Relaxed crystal structures

Al7TiW12O48 (P1), relaxed in r2SCAN:
{"group": "P1", "cell": {"a": 9.086, "b": 9.19, "c": 12.675, "alpha": 90.26, "beta": 89.69, "gamma": 90.02}, "sites": [["Ti", "1a", 0.2486, 0.0325, 0.1215], ["Al", "1a", 0.7474, 0.9664, 0.881], ["Al", "1a", 0.25, 0.5319, 0.3842], ["Al", "1a", 0.7507, 0.468, 0.6178], ["Al", "1a", 0.2506, 0.9659, 0.6216], ["Al", "1a", 0.7496, 0.0328, 0.382], ["Al", "1a", 0.2478, 0.4666, 0.8796], ["Al", "1a", 0.7477, 0.5315, 0.1179], ["W", "1a", 0.528, 0.252, 0], ["W", "1a", 0.4771, 0.7465, -0.0081], ["W", "1a", 0.976, 0.7494, 0.4966], ["W", "1a", 0.0255, 0.2505, 0.503], ["W", "1a", 0.106, 0.3882, 0.1464], ["W", "1a", 0.8958, 0.6222, 0.8542], ["W", "1a", 0.4011, 0.8746, 0.3622], ["W", "1a", 0.6044, 0.1181, 0.6464], ["W", "1a", 0.3931, 0.6169, 0.6455], ["W", "1a", 0.6024, 0.3793, 0.3568], ["W", "1a", 0.0987, 0.1197, 0.8537], ["W", "1a", 0.8825, 0.882, 0.1447], ["O", "1a", 0.1731, 0.4323, 0.0193], ["O", "1a", 0.8314, 0.5763, 0.9817], ["O", "1a", 0.3355, 0.9244, 0.4887], ["O", "1a", 0.6714, 0.0666, 0.5205], ["O", "1a", 0.3016, 0.5708, 0.5271], ["O", "1a", 0.6953, 0.4295, 0.4741], ["O", "1a", 0.1911, 0.0715, 0.9705], ["O", "1a", 0.7945, 0.9298, 0.0249], ["O", "1a", 0.3865, 0.8846, 0.0665], ["O", "1a", 0.6139, 0.1089, 0.9285], ["O", "1a", 0.1252, 0.3826, 0.4308], ["O", "1a", 0.8722, 0.6181, 0.5667], ["O", "1a", 0.1479, 0.1265, 0.5631], ["O", "1a", 0.8579, 0.8739, 0.4334], ["O", "1a", 0.3463, 0.633, 0.9309], ["O", "1a", 0.6626, 0.3671, 0.0565], ["O", "1a", 0.4171, 0.1823, 0.1034], ["O", "1a", 0.5928, 0.823, 0.8935], ["O", "1a", 0.0903, 0.6659, 0.3994], ["O", "1a", 0.9137, 0.3356, 0.601], ["O", "1a", 0.0893, 0.8442, 0.5867], ["O", "1a", 0.9093, 0.1563, 0.4143], ["O", "1a", 0.4129, 0.3518, 0.9138], ["O", "1a", 0.5818, 0.6415, 0.0804], ["O", "1a", 0.0764, 0.8952, 0.1298], ["O", "1a", 0.9055, 0.0985, 0.873], ["O", "1a", 0.4098, 0.4018, 0.3745], ["O", "1a", 0.5859, 0.5932, 0.6287], ["O", "1a", 0.4122, 0.0866, 0.653], ["O", "1a", 0.5928, 0.9076, 0.353], ["O", "1a", 0.0866, 0.5863, 0.8487], ["O", "1a", 0.9161, 0.426, 0.152], ["O", "1a", 0.1255, 0.1977, 0.1701], ["O", "1a", 0.8709, 0.8123, 0.8357], ["O", "1a", 0.3718, 0.6856, 0.3401], ["O", "1a", 0.6367, 0.3075, 0.6643], ["O", "1a", 0.3531, 0.8015, 0.6758], ["O", "1a", 0.6392, 0.1928, 0.3333], ["O", "1a", 0.1415, 0.3052, 0.8295], ["O", "1a", 0.8356, 0.6997, 0.1745], ["O", "1a", 0.1993, 0.4912, 0.2435], ["O", "1a", 0.8038, 0.5173, 0.7565], ["O", "1a", 0.3067, 0.9807, 0.2681], ["O", "1a", 0.6953, 0.0115, 0.7425], ["O", "1a", 0.3274, 0.5011, 0.7463], ["O", "1a", 0.665, 0.4856, 0.2493], ["O", "1a", 0.1651, 0.0059, 0.7512], ["O", "1a", 0.8243, 1.0017, 0.2464]]}

MnAl7W12O48 (P1), relaxed in r2SCAN:
{"group": "P1", "cell": {"a": 9.043, "b": 9.18, "c": 12.579, "alpha": 90.4, "beta": 89.7, "gamma": 89.64}, "sites": [["Mn", "1a", 0.2529, 0.0327, 0.1192], ["Al", "1a", 0.7461, 0.9674, 0.8814], ["Al", "1a", 0.2486, 0.5314, 0.3826], ["Al", "1a", 0.7518, 0.4689, 0.617], ["Al", "1a", 0.2518, 0.9675, 0.6207], ["Al", "1a", 0.7496, 0.0316, 0.3795], ["Al", "1a", 0.249, 0.4693, 0.8784], ["Al", "1a", 0.7512, 0.5321, 0.1174], ["W", "1a", 0.5324, 0.2573, 0.0002], ["W", "1a", 0.474, 0.7511, -0.0082], ["W", "1a", 0.9751, 0.7487, 0.4948], ["W", "1a", 0.0263, 0.2511, 0.5045], ["W", "1a", 0.1089, 0.382, 0.1448], ["W", "1a", 0.8955, 0.6228, 0.8528], ["W", "1a", 0.3969, 0.8785, 0.3556], ["W", "1a", 0.6048, 0.1194, 0.6453], ["W", "1a", 0.3932, 0.6184, 0.6432], ["W", "1a", 0.6048, 0.3802, 0.3558], ["W", "1a", 0.1043, 0.118, 0.8575], ["W", "1a", 0.8827, 0.8784, 0.1428], ["O", "1a", 0.1684, 0.4325, 0.0164], ["O", "1a", 0.8409, 0.5793, 0.9837], ["O", "1a", 0.3392, 0.9285, 0.485], ["O", "1a", 0.6648, 0.065, 0.5172], ["O", "1a", 0.2945, 0.5743, 0.5263], ["O", "1a", 0.7064, 0.4306, 0.4705], ["O", "1a", 0.2075, 0.0709, 0.9724], ["O", "1a", 0.7858, 0.9263, 0.0252], ["O", "1a", 0.3909, 0.8891, 0.0737], ["O", "1a", 0.612, 0.1104, 0.9265], ["O", "1a", 0.1216, 0.3833, 0.4289], ["O", "1a", 0.879, 0.6174, 0.5706], ["O", "1a", 0.1546, 0.1317, 0.5646], ["O", "1a", 0.8479, 0.8674, 0.4334], ["O", "1a", 0.3385, 0.6411, 0.9319], ["O", "1a", 0.6749, 0.3674, 0.0521], ["O", "1a", 0.4254, 0.1953, 0.1078], ["O", "1a", 0.5869, 0.8261, 0.8903], ["O", "1a", 0.0865, 0.6655, 0.3941], ["O", "1a", 0.915, 0.3348, 0.605], ["O", "1a", 0.0901, 0.8503, 0.5808], ["O", "1a", 0.9104, 0.1503, 0.419], ["O", "1a", 0.4154, 0.3605, 0.9155], ["O", "1a", 0.5828, 0.6397, 0.0746], ["O", "1a", 0.0741, 0.883, 0.1183], ["O", "1a", 0.9117, 0.0969, 0.8808], ["O", "1a", 0.4126, 0.4036, 0.3801], ["O", "1a", 0.5863, 0.5958, 0.6212], ["O", "1a", 0.413, 0.0851, 0.6573], ["O", "1a", 0.5881, 0.9121, 0.3427], ["O", "1a", 0.0863, 0.5838, 0.8403], ["O", "1a", 0.9194, 0.424, 0.1568], ["O", "1a", 0.1266, 0.1891, 0.163], ["O", "1a", 0.8697, 0.8131, 0.8346], ["O", "1a", 0.3686, 0.6889, 0.3376], ["O", "1a", 0.6333, 0.31, 0.6597], ["O", "1a", 0.3525, 0.8028, 0.6748], ["O", "1a", 0.6432, 0.194, 0.33], ["O", "1a", 0.1461, 0.3018, 0.8288], ["O", "1a", 0.8326, 0.6985, 0.178], ["O", "1a", 0.2075, 0.4829, 0.2415], ["O", "1a", 0.7953, 0.5176, 0.7585], ["O", "1a", 0.2942, 0.9854, 0.2632], ["O", "1a", 0.7042, 0.0172, 0.7409], ["O", "1a", 0.333, 0.5018, 0.7455], ["O", "1a", 0.6598, 0.4865, 0.2461], ["O", "1a", 0.1626, 0.0036, 0.7519], ["O", "1a", 0.835, 1.0014, 0.2471]]}
